Relaxed surfaces of Si5C6 (R-3c)

Miller indices refer to the conventional cell with roughly a = 8.3 Å, c = 11.2 Å. A slab's termination, or an adsorbate's site, needn't be the most stable one. Unless it was free, the lattice is the bulk crystal's, which may come from another functional.

A (10-11) slab (48 C and 40 Si atoms), relaxed in r2SCAN with the first 30 atoms held:
88
Lattice="6.109 0 0 0.7954 12.192 0 0 0 25.8892" pbc="T T F"
C 2.173 1.443 10.984
C 2.57 7.539 10.984
Si 0.36 2.105 11.129
Si 0.758 8.201 11.129
Si 4.616 4.325 11.447
Si 5.014 10.421 11.447
C 5.227 0.825 11.641
C 5.625 6.921 11.641
Si 3.415 1.01 12.293
C 6.118 3.488 12.314
C 1.164 4.57 12.271
Si 3.813 7.106 12.293
C 6.516 9.584 12.314
C 1.561 10.666 12.271
C 3.879 5.286 12.945
C 4.277 11.382 12.945
Si 0.029 0.027 13.138
Si 0.427 6.123 13.138
Si 2.521 4.129 13.457
Si 2.919 10.225 13.457
C 3.064 2.278 13.601
C 3.462 8.374 13.601
C 5.033 5.309 14.027
C 5.431 11.405 14.027
Si 5.576 3.457 14.171
Si 5.974 9.553 14.171
Si 1.562 1.463 14.489
Si 1.96 7.559 14.489
C 4.218 2.301 14.683
C 4.616 8.397 14.683
Si 0.954 11.629 6.695
Si 0.684 5.444 6.887
C 5.315 4.497 7.193
C 2.997 8.177 7.46
Si 2.36 3.975 7.636
Si 2.786 10.113 7.584
C 2.618 2.063 7.727
C 4.078 4.7 7.972
C 4.198 7.764 8.025
C 4.592 10.732 7.982
Si 5.151 3.024 8.207
Si 1.166 1.02 8.347
C 3.828 1.741 8.348
Si 1.577 7.277 8.281
Si 5.232 9.153 8.617
Si 4.155 6.165 9.097
Si 4.617 12.148 9.137
C 0.44 2.631 9.299
C 0.802 8.735 9.283
C 1.975 9.79 9.321
C 1.576 3.704 9.356
C 2.059 0.303 9.908
C 2.432 6.445 9.859
Si 3.063 2.907 10.175
Si 3.493 9.075 10.267
Si 1.192 5.16 10.415
Si 1.613 11.207 10.435
C 5.467 5.771 10.488
C 5.899 11.857 10.517
C 2.355 10.221 15.215
C 0.828 3.043 15.332
C 1.971 4.121 15.303
C 1.246 9.133 15.348
Si 4.238 0.447 15.392
Si 4.705 6.594 15.36
C 2.404 0.673 16.071
C 2.953 6.787 16.09
Si 3.876 9.43 16.067
Si 3.494 3.285 16.223
Si 1.62 5.561 16.433
Si 1.93 11.511 16.428
C 5.982 6.317 16.69
C 6.247 12.071 16.762
C 2.452 1.888 17.123
C 3.119 7.995 17.088
Si 0.612 2.423 17.165
Si 1.404 8.695 17.268
C 5.321 1.215 17.465
C 6.082 7.541 17.555
Si 5.151 10.63 17.624
Si 4.835 4.913 17.774
C 1.889 10.372 18.032
C 1.408 4.695 18.081
C 0.407 3.93 18.242
Si 4.642 8.285 18.315
Si 3.708 1.225 18.375
C 2.883 11.027 18.561
C 4.037 11.673 18.7

A (10-10) slab (60 C and 50 Si atoms), relaxed in r2SCAN:
110
Lattice="8.3534 0 0 0 11.2488 0 0 0 25.7981" pbc="T T F"
C 5.163 10.334 7.03
C 1.546 2.412 7.375
C 0.619 3.408 7.368
Si 3.467 2.834 7.643
C 7.797 8.6 7.702
C 5.905 5.749 7.847
Si 4.209 0.439 7.878
Si 1.678 4.866 7.942
Si 4.279 8.913 7.932
C 2.512 10.997 7.931
Si 4.166 6.371 7.987
Si 6.732 10.07 8.001
Si 7.247 3.141 8.103
Si 1.119 8.554 8.224
Si 1.186 0.897 8.319
Si 7.255 6.922 8.306
C 2.555 9.647 8.357
C 6.109 4.468 8.47
C 7.824 0.251 8.754
C 0.506 6 8.859
C 7.093 1.612 9.21
C 2.971 4.049 9.161
C 1.321 7.215 9.4
C 5.406 9.681 9.41
C 3.731 5.304 9.638
C 4.629 10.93 9.791
C 1.594 1.566 10.09
Si 5.449 4.745 10.236
C 6.78 7.257 10.158
Si 5.743 0.964 10.441
Si 2.945 10.351 10.375
Si 8.342 2.511 10.494
Si 0.009 5.025 10.452
Si 2.633 6.516 10.525
Si 8.301 10.621 10.467
Si 2.878 2.822 10.593
Si 0.041 8.153 10.588
Si 5.476 8.423 10.736
C 1.603 0.253 10.935
C 6.724 5.925 10.949
C 4.591 2.179 11.218
C 3.78 7.741 11.312
C 5.368 3.486 11.633
C 7.12 0.304 11.661
C 1.219 5.898 11.689
C 2.988 9.048 11.713
C 7.891 1.591 12.125
C 0.471 7.196 12.19
C 2.516 3.468 12.404
C 5.823 9.088 12.52
Si 1.275 0.927 12.726
Si 7.084 6.568 12.738
Si 4.156 4.387 12.84
Si 4.165 1.256 12.868
Si 6.723 2.841 12.854
Si 1.631 8.407 12.944
Si 4.189 9.992 12.93
Si 4.197 6.862 12.958
Si 1.27 4.681 13.06
Si 7.078 10.322 13.072
C 2.531 2.161 13.278
C 5.838 7.781 13.394
C 7.882 4.053 13.609
C 0.462 9.658 13.673
C 5.366 2.201 14.085
C 7.135 5.351 14.109
C 1.234 10.945 14.137
C 2.986 7.763 14.165
C 4.573 3.507 14.486
C 3.762 9.07 14.581
C 1.63 5.324 14.849
C 6.751 10.996 14.863
Si 2.877 2.826 15.062
Si 8.313 3.096 15.21
Si 5.476 8.427 15.205
Si 0.052 0.627 15.332
Si 5.721 4.732 15.273
Si 8.345 6.223 15.346
Si 0.011 8.737 15.305
Si 5.409 0.898 15.423
Si 2.61 10.285 15.358
C 1.573 3.992 15.64
Si 2.904 6.504 15.562
C 6.759 9.682 15.708
C 3.725 0.319 16.008
C 4.623 5.944 16.16
C 2.947 1.568 16.388
C 7.032 4.033 16.398
C 5.383 7.2 16.637
C 1.261 9.637 16.588
C 7.847 5.248 16.939
C 0.529 10.997 17.044
C 2.244 6.78 17.328
C 5.798 1.601 17.441
Si 1.099 4.327 17.493
Si 7.168 10.352 17.479
Si 7.235 2.695 17.574
Si 1.106 8.108 17.695
Si 1.622 1.179 17.797
Si 4.187 4.877 17.811
C 5.842 0.252 17.867
Si 4.074 2.336 17.866
Si 6.676 6.382 17.856
Si 4.145 10.809 17.92
C 2.449 5.5 17.951
C 0.556 2.649 18.096
Si 4.887 8.415 18.155
C 7.734 7.841 18.431
C 6.807 8.836 18.424
C 3.19 0.915 18.768

A (10-11) slab (24 C and 20 Si atoms), relaxed in r2SCAN with the first 17 atoms held:
44
Lattice="6.109 0 0 -0.3977 6.096 0 0 0 25.259" pbc="T T F"
C 5.682 2.051 10.576
Si 3.026 2.889 10.77
Si 0.931 0.895 11.088
C -0.009 5.14 11.232
C 4.528 2.074 11.658
Si 3.985 0.223 11.803
Si 1.493 4.325 12.121
C 4.945 5.162 12.314
C 1.473 0.864 12.945
Si 4.879 3.342 12.966
C 2.23 5.878 12.988
C 0.582 3.527 13.618
Si 6.08 0.027 13.812
Si 1.824 2.247 14.13
C 3.636 2.909 14.275
C 0.484 4.677 14.7
Si 2.296 5.339 14.845
Si 5.313 3.277 6.86
C 1.889 0.375 7.054
C 2.59 5.795 7.192
Si -0.223 5.611 7.654
C 0.76 3.047 7.879
Si 2.192 1.91 8.061
C 3.999 2.542 8.119
C 0.905 4.293 8.643
Si 2.691 4.951 8.846
Si 4.95 1.116 9.01
C 3.954 3.679 9.23
C 2.307 1.32 9.917
Si 5.729 3.86 9.941
C 3.461 0.269 9.96
Si 4.592 1.477 15.11
C 3.525 4.034 15.362
C 3.091 0.662 15.908
C 1.931 1.703 15.959
Si 5.282 4.282 16.074
C 5.307 2.522 16.841
Si 0.529 1.283 17.036
Si 2.69 3.239 16.959
C 5.193 5.671 17.297
Si 3.875 0.381 17.632
C 4.127 2.271 17.649
C 0.318 5.909 18.058
Si 1.82 5.006 18.436

A (01-12) slab (36 C and 30 Si atoms), relaxed in r2SCAN with the first 26 atoms held:
66
Lattice="6.109 0 0 0 8.3534 0 0 0 26.5495" pbc="T T F"
C 4.945 4.609 10.809
C 1.891 7.921 10.809
Si 3.587 5.774 11.3
Si 0.533 6.756 11.3
C 2.23 4.609 11.792
C 5.284 7.921 11.792
C 3.538 1.638 12.09
C 0.484 2.539 12.09
Si 2.628 0 12.535
Si 5.682 4.177 12.535
C 1.075 5.382 12.55
C 4.13 7.148 12.55
Si 5.351 1.29 12.671
Si 2.296 2.887 12.671
Si 1.426 5.466 14.37
Si 4.481 7.064 14.37
Si 1.095 0 14.506
C 5.702 1.205 14.491
C 2.647 2.972 14.491
Si 4.149 4.177 14.506
C 3.239 5.814 14.951
C 0.184 6.716 14.951
C 4.548 0.433 15.249
C 1.493 3.744 15.249
Si 3.19 1.598 15.741
Si 0.135 2.579 15.741
Si 4.388 1.232 7.361
Si 1.334 2.945 7.361
C 2.834 0.454 7.721
C 5.888 3.723 7.721
C 3.903 5.758 7.7
C 0.848 6.772 7.7
Si 0.13 0.009 7.97
Si 3.185 4.167 7.97
C 1.609 1.209 8.065
C 4.663 2.968 8.065
Si 5.69 5.555 8.157
Si 2.636 6.975 8.157
Si 1.815 1.271 9.961
Si 4.869 2.906 9.961
Si 1.459 4.178 10.044
C 6.081 5.405 10.044
C 3.027 7.125 10.044
Si 4.513 8.352 10.044
C 3.625 1.64 10.519
C 0.57 2.536 10.519
C 1.82 0.441 16.24
C 4.875 3.736 16.24
C 3.1 5.814 16.516
C 0.046 6.717 16.516
Si 5.308 0.015 17.01
C 0.719 1.213 17.011
C 3.773 2.964 17.011
Si 2.253 4.161 17.01
Si 4.879 5.484 17.051
Si 1.825 7.046 17.051
Si 1.158 1.43 18.903
Si 4.212 2.747 18.903
Si 0.591 4.222 18.872
C 5.026 5.293 18.87
C 1.972 7.237 18.87
Si 3.646 8.308 18.872
C 2.96 1.526 19.304
C 6.014 2.651 19.304
C 4.017 4.586 19.27
C 0.962 7.944 19.27

A (02-21) slab (36 C and 30 Si atoms), relaxed in r2SCAN with the first 27 atoms held:
66
Lattice="8.3534 0 0 -4.1767 7.8773 0 0 0 23.9044" pbc="T T F"
C 6.716 2.5 10.157
Si 0 1.497 10.303
Si 5.466 1.146 10.377
C 3.744 4.384 10.423
C 2.972 5.765 10.398
Si 2.579 2.986 10.782
C 3.744 1.587 11.141
C 2.972 0.206 11.166
Si 5.466 4.825 11.187
Si 0 4.474 11.261
C -1.638 3.471 11.407
C 1.638 7.854 11.879
Si 0 6.852 12.025
C 0.433 1.861 12.144
C 1.205 3.242 12.12
Si 2.887 6.501 12.099
Si 1.598 0.463 12.504
Si 7.064 2.302 12.908
C 5.382 5.561 12.888
C 4.609 6.941 12.863
Si 4.177 1.951 12.982
C 5.814 0.948 13.128
C 2.539 5.331 13.601
Si 4.177 4.329 13.747
C 2.972 0.719 13.842
Si 1.29 3.978 13.821
C -0.433 7.215 13.866
Si -0.481 7.535 6.898
Si -2.744 6.297 7.012
C -0.495 1.58 7.214
C 3.574 6.231 7.179
C 6.824 2.493 7.316
Si 5.019 1.888 7.498
C 2.96 5.118 7.712
Si 3.013 7.858 7.779
C 2.111 0.116 7.884
Si 1.221 1.678 7.876
Si 4.218 3.992 8.52
C -2.529 5.06 8.493
C 5.455 0.358 8.641
C 0.4 6.954 8.61
Si -1.271 3.711 8.658
Si 1.567 5.503 8.948
C 1.259 2.709 9.425
C 0.463 4.075 9.384
Si -1.308 7.298 9.474
C -2.567 5.993 9.744
Si 4.176 7.09 9.695
Si -1.505 5.759 14.114
C -1.219 3.022 14.64
C -0.458 4.362 14.616
Si 1.292 7.597 14.607
Si 4.071 7.296 14.706
C 2.509 6.244 14.828
C 1.961 3.241 15.422
Si -0.427 1.551 15.58
C 4.679 4.792 15.593
C -3.071 6.197 15.645
Si 2.816 0.894 15.76
C 1.394 2.071 15.926
C 5.701 0.863 16.017
Si 5.782 3.358 16.071
Si 2.808 4.802 16.12
C -1.778 6.587 16.051
C 4.724 1.736 16.269
Si -0.586 5.03 16.545

A (11-20) slab (36 C and 30 Si atoms), relaxed in r2SCAN:
66
Lattice="6.109 0 0 0.7954 8.8806 0 0 0 26.2501" pbc="T T F"
Si 3.943 5.397 6.582
Si 2.936 3.145 6.689
C 5.628 5.147 7.122
C 3.4 6.878 7.537
Si 3.457 0.765 8.23
C 1.811 3.033 8.228
Si 6.221 3.846 8.224
C 4.248 7.824 8.174
C 6.326 5.756 8.253
Si 1.909 6.578 8.593
C 1.896 1.65 8.738
C 4.907 3.049 9.349
C 4.823 1.452 9.353
Si 5.237 6.785 9.433
Si 0.503 0.913 9.704
Si 3.072 3.595 9.661
C 2.682 5.408 9.906
C 1.599 7.965 9.861
C 3.879 6.155 10.573
C 6.541 7.266 10.663
Si 3.879 1.028 11.015
Si 5.767 3.493 11.044
Si 3.143 7.924 10.989
Si 1.169 5.476 11.086
C 3.128 2.747 11.439
C 0.4 1.778 11.469
C 4.262 3.518 12.229
C 5.366 1.031 12.254
Si 3.922 5.338 12.314
Si 6.548 8.109 12.362
Si 1.766 2.267 12.622
C 2.119 5.932 12.698
C 2.253 7.506 12.658
Si 4.82 2.267 13.629
C 5.174 5.932 13.552
C 5.307 7.506 13.592
Si 0.867 5.338 13.936
Si 3.493 8.109 13.888
C 2.312 1.031 13.997
C 1.207 3.518 14.021
C 3.454 1.778 14.781
C 6.183 2.747 14.811
Si 0.824 1.028 15.235
Si 2.713 3.493 15.207
Si 4.224 5.476 15.164
Si 6.197 7.924 15.261
C 3.487 7.266 15.587
C 0.825 6.155 15.677
C 5.737 5.408 16.344
C 4.653 7.965 16.389
Si 3.557 0.913 16.546
Si 6.127 3.595 16.589
Si 2.183 6.785 16.817
C 1.768 1.452 16.897
C 1.853 3.049 16.901
C 4.95 1.65 17.512
Si 4.964 6.578 17.657
Si 0.402 0.765 18.02
C 4.865 3.033 18.022
Si 3.166 3.846 18.026
C 3.271 5.756 17.997
C 1.194 7.824 18.076
C 6.455 6.878 18.713
C 2.574 5.147 19.128
Si 5.99 3.145 19.561
Si 0.888 5.397 19.668

A (12-32) slab (60 C and 50 Si atoms), relaxed in r2SCAN:
110
Lattice="8.9161 0 0 0.545 10.3345 0 0 0 25.6527" pbc="T T F"
Si 7.269 4.413 6.698
C 8.159 9.961 7.347
Si 6.364 1.194 7.352
Si 3.937 8.047 7.417
C 7.52 8.752 7.472
Si 3.355 2.928 7.558
C 4.303 6.307 7.649
C 2.755 1.187 7.821
C 1.907 3.92 7.814
C 1.377 1.14 7.908
C 7.028 2.921 7.929
Si 1.005 9.925 7.993
C 7.308 5.731 8.118
C 1.333 7.041 8.127
C 2.065 8.288 8.105
Si 2.579 5.548 8.2
C 5.556 5.621 8.193
Si 8.335 7.279 8.31
Si 5.864 8.966 8.351
Si 5.386 3.738 8.474
Si 0.862 2.715 8.788
C 5.4 0.433 8.9
C 7.973 2.977 9.194
Si 3.613 0.754 9.336
Si 8.018 4.816 9.716
C 2.989 5.402 10.022
Si 5.583 6.425 9.976
Si 8.568 9.902 9.964
Si 2.68 8.11 10.085
C 6.347 8.117 10.053
C 7.925 8.08 10.067
C 6.32 0.464 10.168
C 5.615 3.652 10.395
C 3.825 6.654 10.464
C 3.232 9.849 10.456
C 3.115 2.203 10.623
Si 6.868 2.186 10.582
C 1.551 2.261 10.602
C 6.442 4.931 10.801
Si 3.836 3.899 10.873
Si 1.3 5.574 10.893
Si 1.062 0.43 10.973
C 1.445 7.428 11.406
Si 5.937 9.509 11.35
Si 8.594 7.787 11.776
C 4.133 9.859 11.765
Si 3.666 1.395 12.298
Si 1.141 3.056 12.345
Si 3.934 6.556 12.341
C 7.429 1.987 12.355
Si 7.085 4.76 12.528
C 3.396 4.716 12.594
C 1.819 4.765 12.58
C 8.259 3.255 12.782
C 2.279 7.453 12.753
C 1.202 0.328 12.87
C 7.727 6.464 12.9
Si 2.921 9.157 13.125
C 6.61 9.201 13.059
C 8.187 9.152 13.073
Si 8.32 0.527 13.307
C 2.032 1.595 13.298
Si 6.072 7.361 13.312
Si 5.795 2.188 13.355
C 5.873 4.057 13.888
Si 1.412 6.13 13.876
C 8.561 6.489 14.247
Si 4.069 4.408 14.303
Si 8.399 3.153 14.679
Si 8.707 8.343 14.759
Si 6.17 10.018 14.78
C 3.564 8.986 14.852
C 6.346 1.379 15.03
C 7.91 1.321 15.05
Si 2.593 1.396 15.071
C 6.774 4.068 15.197
C 6.182 7.263 15.189
C 4.391 10.265 15.257
C 3.141 3.119 15.485
C 2.081 5.837 15.586
C 3.659 5.8 15.599
Si 7.326 5.807 15.568
C 7.017 8.515 15.631
Si 1.438 4.015 15.688
Si 4.423 7.492 15.677
Si 1.988 9.101 15.937
Si 5.848 2.828 16.316
C 1.488 0.606 16.459
C 4.061 3.15 16.753
Si 8.599 0.867 16.865
Si 4.62 10.179 17.179
Si 4.142 4.951 17.302
Si 1.671 6.638 17.343
C 7.941 5.629 17.547
C 8.673 6.876 17.526
C 2.698 8.185 17.535
C 4.45 8.295 17.46
Si 7.427 8.369 17.453
C 2.433 0.662 17.724
C 8.084 2.442 17.745
Si 9.001 3.992 17.66
C 6.706 2.395 17.832
C 8.099 9.997 17.838
C 5.703 7.61 18.003
Si 6.106 0.654 18.095
C 2.486 5.165 18.181
Si 6.069 5.87 18.236
Si 3.097 2.388 18.3
C 1.848 3.956 18.305
Si 2.737 9.504 18.955

A (11-23) slab (48 C and 40 Si atoms), relaxed in r2SCAN with the first 35 atoms held:
88
Lattice="6.109 0 0 -0.3977 13.2936 0 0 0 24.7938" pbc="T T F"
C 1.891 11.01 10.408
Si -0.029 2.637 10.495
C -0.009 8.363 10.541
C 0.882 0.945 10.623
C 3.936 0.095 10.924
Si 1.493 7.232 10.958
Si 2.694 1.467 11.054
Si 4.879 5.971 11.26
Si 0.533 10.076 11.26
C 5.284 11.338 11.334
C 4.945 7.888 11.514
Si 3.587 9.151 11.588
Si 5.351 13.255 11.588
Si 1.824 4.465 11.794
C 0.582 5.837 11.924
Si 2.628 11.994 11.89
C 3.636 4.988 12.225
C 4.13 10.863 12.307
Si 4.547 3.296 12.353
C 2.23 8.217 12.44
C 3.045 2.155 12.741
C 1.075 9.198 12.897
C 1.891 3.136 13.198
C -0.009 0.489 13.332
Si 5.682 8.057 13.285
C 0.484 6.365 13.413
C 3.538 5.515 13.714
Si 1.095 12.652 13.748
Si 2.296 6.887 13.845
Si 0.533 2.202 14.05
C 5.284 3.464 14.124
Si 4.481 11.391 14.05
C 4.945 0.015 14.304
Si 3.587 1.277 14.378
Si 5.351 5.381 14.378
C 2.622 10.75 7.13
C 3.158 4.357 7.365
C 1.685 11.551 7.463
C 2.344 5.279 7.696
Si 0.056 10.548 7.832
C 0.791 8.928 7.923
Si 1.879 1.814 8.055
C 0.413 2.93 8.072
Si 2.608 9.192 8.244
Si 5.324 0.478 8.304
C 3.889 7.951 8.251
C 5.316 2.407 8.62
Si 0.859 4.671 8.565
Si 5.661 7.85 8.716
C 5.741 5.963 8.808
Si 3.996 3.649 8.852
C 0.992 0.423 9.143
Si 3.1 6.589 9.061
Si 1.89 12.413 9.074
C 3.685 12.857 9.423
C 4.561 5.4 9.497
Si 4.526 11.16 9.567
C 2.607 2.799 9.68
C 3.002 10.031 9.94
C 1.502 3.766 10.16
Si 1.437 9.918 14.586
Si 2.643 4.142 14.734
C 0.184 11.263 14.787
Si 4.116 8.653 14.984
C 3.282 10.382 15.048
C 4.164 2.976 15.113
C 2.212 0.345 15.194
C 2.55 7.602 15.515
C 1.085 1.303 15.705
C 1.403 8.604 15.978
Si 5.684 0.153 16.101
C 5.602 5.995 16.221
C 0.06 11.763 16.322
Si 5.819 7.913 16.41
C 3.151 10.883 16.536
Si 1.937 12.346 16.637
Si 1.08 4.987 16.726
C 4.387 5.382 16.779
Si 4.589 3.473 16.946
Si 2.956 6.519 17.048
Si 1.567 2.389 17.147
C 0.27 3.53 17.468
Si 2.253 9.468 17.474
Si 3.815 0.617 17.602
Si 4.839 10.895 17.571
C 3.298 2.321 17.695
C 4.74 8.753 17.675
C 3.543 8.168 17.958

A (10-12) slab (84 C and 70 Si atoms), relaxed in r2SCAN:
154
Lattice="8.3534 0 0 0 18.3269 0 0 0 23.0923" pbc="T T F"
C 1.136 3.11 6.992
Si 0.381 7.613 7.003
C 3.041 12.274 6.992
Si 3.796 16.776 7.003
C 6.446 0.936 7.089
Si 2.39 1.836 7.129
C 6.084 10.099 7.089
Si 1.787 10.999 7.129
Si 4.136 4.95 7.203
C 8.053 5.971 7.164
Si 0.041 14.113 7.203
C 4.478 15.134 7.164
Si 1.084 4.828 7.31
C 4.33 6.763 7.304
Si 3.092 13.992 7.31
C 8.2 15.926 7.304
C 6.541 2.165 7.406
Si 2.666 7.712 7.386
C 5.989 11.328 7.406
Si 1.511 16.875 7.386
C 1.43 0.341 7.616
C 2.746 9.505 7.616
Si 8.313 2.611 8.235
C 5.328 7.269 8.223
Si 4.218 11.774 8.235
C 7.202 16.432 8.223
C 2.502 5.259 8.373
C 1.674 14.423 8.373
C 3.739 1.875 8.487
Si 6.738 5.963 8.459
Si 5.441 9.061 8.515
C 0.438 11.038 8.487
Si 5.792 15.127 8.459
Si 7.089 18.224 8.515
C 0.408 0.795 8.629
C 3.769 9.958 8.629
Si 5.378 2.763 8.7
C 5.377 4.603 8.75
Si 7.152 11.926 8.7
C 7.153 13.767 8.75
Si 4.119 0.029 8.816
Si 0.057 9.192 8.816
C 2.483 6.669 8.995
C 1.693 15.832 8.995
C 5.8 0.193 9.817
C 2.932 2.333 9.784
Si 4.153 6.878 9.838
C 6.73 9.357 9.817
C 1.245 11.496 9.784
Si 0.023 16.042 9.838
Si 2.86 4.19 9.93
Si 1.316 13.354 9.93
C 7.831 6.107 10.015
C 4.699 15.27 10.015
Si 1.596 0.969 10.06
C 4.619 5.04 10.071
Si 2.581 10.132 10.06
C 7.911 14.204 10.071
C 5.81 1.693 10.28
Si 8.255 4.235 10.27
Si 1.21 6.946 10.26
C 1.196 8.811 10.325
C 6.721 10.857 10.28
Si 4.275 13.398 10.27
Si 2.967 16.109 10.26
C 2.981 17.974 10.325
C 1.562 4.438 11.249
C 2.614 13.601 11.249
Si 4.162 1.945 11.266
C 7.084 6.528 11.337
Si 0.014 11.108 11.266
C 5.446 15.691 11.337
C 0.421 1.091 11.486
Si 5.742 5.178 11.546
Si 7.054 8.381 11.455
C 3.756 10.255 11.486
Si 6.788 14.342 11.546
Si 5.477 17.544 11.455
C 3.756 0.102 11.606
Si 7.054 1.976 11.637
C 0.421 9.265 11.606
Si 5.477 11.139 11.637
C 7.084 3.829 11.755
C 1.562 5.919 11.843
Si 4.162 8.412 11.826
C 5.446 12.992 11.755
C 2.614 15.082 11.843
Si 0.014 17.575 11.826
C 1.196 1.546 12.767
Si 1.21 3.411 12.832
Si 8.255 6.122 12.823
C 5.81 8.663 12.812
C 2.981 10.709 12.767
Si 2.967 12.574 12.832
Si 4.275 15.285 12.823
C 6.721 17.827 12.812
Si 2.581 0.224 13.032
C 4.619 5.316 13.021
Si 1.596 9.388 13.032
C 7.911 14.48 13.021
C 7.831 4.25 13.077
C 4.699 13.413 13.077
Si 2.86 6.166 13.163
Si 1.316 15.33 13.163
C 6.73 1 13.275
Si 4.153 3.478 13.254
C 2.932 8.024 13.309
C 5.8 10.163 13.275
Si 0.023 12.642 13.254
C 1.245 17.187 13.309
C 2.483 3.688 14.098
C 1.693 12.851 14.098
Si 0.057 1.164 14.276
C 5.377 5.753 14.342
Si 4.119 10.328 14.276
C 7.153 14.917 14.342
Si 5.378 7.594 14.393
Si 7.152 16.757 14.393
C 3.769 0.398 14.463
C 0.408 9.562 14.463
Si 5.441 1.296 14.578
Si 6.738 4.393 14.633
C 3.739 8.482 14.606
Si 7.089 10.459 14.578
Si 5.792 13.557 14.633
C 0.438 17.645 14.606
C 2.502 5.097 14.719
C 1.674 14.261 14.719
C 5.328 3.087 14.869
Si 8.313 7.746 14.857
C 7.202 12.251 14.869
Si 4.218 16.909 14.857
C 2.746 0.852 15.476
C 1.43 10.015 15.476
Si 2.666 2.645 15.706
C 6.541 8.192 15.687
Si 1.511 11.808 15.706
C 5.989 17.355 15.687
C 4.33 3.594 15.789
Si 1.084 5.528 15.783
C 8.2 12.757 15.789
Si 3.092 14.692 15.783
C 8.053 4.386 15.928
Si 4.136 5.407 15.889
C 4.478 13.549 15.928
Si 0.041 14.57 15.889
C 6.084 0.258 16.003
Si 2.39 8.521 15.964
C 6.446 9.421 16.003
Si 1.787 17.684 15.964
Si 0.381 2.744 16.089
C 1.136 7.246 16.1
Si 3.796 11.907 16.089
C 3.041 16.409 16.1

A (21-31) slab (48 C and 40 Si atoms), relaxed in r2SCAN with the first 37 atoms held:
88
Lattice="6.109 0 0 1.1931 13.9603 0 0 0 24.2088" pbc="T T F"
C 0.368 0.271 10.152
Si 6.867 11.515 10.198
Si 5.74 2.047 10.255
C 3.084 1.208 10.446
C 1.581 6.659 10.439
C 2.57 10.856 10.357
C 3.821 4.766 10.655
C 5.527 9.079 10.744
C 6.516 13.276 10.662
Si 1.164 3.928 10.845
C 6.536 5.704 10.949
Si 1.23 8.42 10.902
C 5.625 10.586 11.217
Si 1.726 0.391 11.411
C 4.238 1.701 11.41
Si 3.083 6.283 11.584
Si 3.813 11.037 11.723
Si 3.887 3.412 12.035
Si 4.616 8.165 12.174
Si 4.781 0.097 12.347
C 3.462 12.748 12.348
C 2.075 3.862 12.541
C 1.164 8.744 12.809
Si 6.469 6.028 12.855
Si 6.536 10.52 12.912
C 2.173 5.369 13.013
C 1.184 1.172 13.096
C 3.879 9.682 13.103
C 6.118 7.79 13.319
C 4.616 13.24 13.312
C 5.129 3.593 13.401
Si 1.96 12.402 13.502
C 0.029 0.218 13.606
Si 0.833 2.934 13.559
C 5.227 5.1 13.874
Si 2.521 8.865 14.068
C 5.033 10.174 14.067
Si 5.732 5.668 6.226
C 3.212 8.353 7.404
C 1.47 0.876 7.534
C 4.495 9.071 7.459
C 0.776 5.58 7.603
Si 5.878 7.702 7.617
Si 5.056 10.797 7.616
C 1.487 2.156 7.783
C 4.573 0.481 8.039
C 4.464 1.86 8.025
C 3.347 7.091 8.038
Si 5.901 2.963 8.05
C 5.769 4.749 8.079
Si 1.606 9.131 8.114
C 6.876 10.869 8.074
C 1.669 12.029 8.137
Si 1.376 13.779 8.229
Si 2.128 5.923 8.772
C 4.619 7.042 8.88
Si 3.387 11.884 8.911
Si 2.925 2.522 8.955
Si 4.266 8.759 9.441
Si 4.887 13.653 9.496
C 2.683 4.269 9.645
Si 5.176 5.52 9.71
C 2.49 9.363 9.867
Si 2.727 0.817 14.207
Si 3.433 5.561 14.384
Si 4.696 11.88 14.8
Si 4.211 2.707 14.858
C 3.109 7.283 14.963
Si 5.596 8.563 14.997
C 2.932 12.387 15.287
Si 6.134 0.545 15.531
C 5.88 2.324 15.588
C 0.764 3.334 15.666
Si 6.12 5.121 15.666
C 2.976 13.884 15.712
C 3.506 4.219 15.791
C 1.936 9.663 15.777
C 4.14 7.892 15.909
Si 1.479 11.429 15.873
C 0.943 8.593 16.048
C 6.009 12.295 16.002
Si 1.596 6.885 16.213
C 5.915 13.713 16.34
C 4.475 5.108 16.513
Si 3.186 0.693 16.693
Si 2.26 3.25 16.819
Si 3.611 9.527 16.796
Si 3.771 6.576 17.293
